Relaxed surfaces of MgMnSiO4 (Pnma)

Miller indices refer to the conventional cell with roughly a = 10.7 Å, b = 6.2 Å, c = 4.8 Å. A slab's termination, or an adsorbate's site, needn't be the most stable one. Unless it was free, the lattice is the bulk crystal's, which may come from another functional.

A (100) slab (4 Mg, 4 Mn, 16 O and 4 Si atoms), relaxed in r2SCAN+rVV10+U:
28
Lattice="4.7776 0 0 0 6.122 0 0 0 24.2044" pbc="T T F"
Mn 2.65 4.592 7.53
O 3.409 0.204 7.824
O 3.409 2.857 7.824
Si 2.758 1.531 8.517
O 1.172 1.531 8.706
O 1.225 4.592 8.974
Mg 0.014 0.047 9.475
Mg 0.014 3.014 9.475
O 3.525 1.531 10.003
O 3.595 4.592 10.328
Si 1.988 4.592 10.471
O 1.298 3.289 11.17
O 1.298 5.894 11.17
Mn 2.314 1.531 11.758
Mn 4.703 4.592 12.446
O 3.687 0.228 13.035
O 3.687 2.833 13.035
Si 4.377 1.531 13.734
O 1.206 1.531 13.877
O 1.136 4.592 14.202
Mg 2.403 3.108 14.73
Mg 2.403 6.075 14.73
O 3.614 1.531 15.231
O 3.561 4.592 15.5
Si 0.369 4.592 15.688
O 1.02 3.265 16.381
O 1.02 5.918 16.381
Mn 0.262 1.531 16.675
